Relaxed structures: W(110) on HfO2(001) (baddeleyite structure)

The metal film is strained to fit the substrate, and the learned potential PET-MAD placed it. DFT then relaxed the substrate's upper half and the film's two nearest planes, with the rest of the film rigid.

The substrate's slab alone (24 Hf and 48 O atoms), relaxed in r2SCAN+rVV10:
72
Lattice="0 5.1839 0 -15.2769 0 0 0 0 29.3354" pbc="T T F"
O -13.789 1.514 5.5
O -8.697 1.514 5.5
O -3.605 1.514 5.5
O -11.482 4.166 5.854
O -6.39 4.166 5.854
O -1.298 4.166 5.854
Hf -15.009 0.239 6.414
Hf -9.917 0.239 6.414
Hf -4.824 0.239 6.414
Hf -12.654 2.763 6.657
Hf -7.562 2.763 6.657
Hf -2.47 2.763 6.657
O -11.149 1.546 7.155
O -6.056 1.546 7.155
O -0.964 1.546 7.155
O -14.238 3.871 7.583
O -9.146 3.871 7.583
O -4.054 3.871 7.583
O -13.869 1.202 8.057
O -8.776 1.202 8.057
O -3.684 1.202 8.057
O -11.921 3.508 8.587
O -6.828 3.508 8.587
O -1.736 3.508 8.587
Hf -10.248 2.372 8.974
Hf -5.155 2.372 8.974
Hf -0.063 2.372 8.974
Hf -13.104 4.947 9.362
Hf -8.012 4.947 9.362
Hf -2.92 4.947 9.362
O -11.449 0.927 9.732
O -6.357 0.927 9.732
O -1.264 0.927 9.732
O -14.69 3.844 10.377
O -9.597 3.844 10.377
O -4.505 3.844 10.377
O -14.221 1.32 10.68
O -9.128 1.32 10.68
O -4.036 1.32 10.68
O -12.332 4.243 11.218
O -7.24 4.243 11.218
O -2.148 4.243 11.218
Hf -10.695 0.235 11.625
Hf -5.603 0.235 11.625
Hf -0.511 0.235 11.625
Hf -13.542 2.82 12.007
Hf -8.45 2.82 12.007
Hf -3.358 2.82 12.007
O -11.88 1.668 12.402
O -6.787 1.668 12.402
O -1.695 1.668 12.402
O -15.01 3.987 12.916
O -9.918 3.987 12.916
O -4.825 3.987 12.916
O -14.655 1.32 13.426
O -9.562 1.32 13.426
O -4.47 1.32 13.426
O -12.634 3.656 13.817
O -7.542 3.656 13.817
O -2.449 3.656 13.817
Hf -11.142 2.424 14.332
Hf -6.05 2.424 14.332
Hf -0.957 2.424 14.332
Hf -13.873 4.953 14.572
Hf -8.781 4.953 14.572
Hf -3.688 4.953 14.572
O -12.315 1.029 15.141
O -7.223 1.029 15.141
O -2.131 1.029 15.141
O -15.095 3.678 15.48
O -10.003 3.678 15.48
O -4.911 3.678 15.48

The strained film alone (44 W atoms), relaxed in r2SCAN+rVV10:
44
Lattice="0 5.1839 0 -15.2769 0 0 0 0 29.3354" pbc="T T F"
W -6.467 0.256 17.812
W -3.689 0.727 17.812
W -0.911 1.198 17.812
W -13.411 1.669 17.812
W -10.633 2.141 17.812
W -7.855 2.612 17.812
W -5.078 3.083 17.812
W -2.3 3.554 17.812
W -14.799 4.026 17.812
W -12.022 4.497 17.812
W -9.244 4.968 17.812
W -14.104 0.256 19.955
W -11.326 0.727 19.955
W -8.549 1.199 19.955
W -5.771 1.67 19.955
W -2.993 2.141 19.955
W -0.216 2.612 19.955
W -12.715 3.084 19.955
W -9.937 3.555 19.955
W -7.16 4.026 19.955
W -4.382 4.497 19.955
W -1.605 4.969 19.955
W -6.465 0.255 22.176
W -3.687 0.726 22.176
W -0.91 1.197 22.176
W -13.409 1.669 22.176
W -10.631 2.14 22.176
W -7.854 2.611 22.176
W -5.076 3.082 22.176
W -2.299 3.554 22.176
W -14.798 4.025 22.176
W -12.02 4.496 22.176
W -9.243 4.968 22.176
W -14.103 0.255 24.412
W -11.326 0.726 24.412
W -8.548 1.197 24.412
W -5.771 1.669 24.412
W -2.993 2.14 24.412
W -0.215 2.611 24.412
W -12.715 3.083 24.412
W -9.937 3.554 24.412
W -7.159 4.025 24.412
W -4.382 4.496 24.412
W -1.604 4.968 24.412
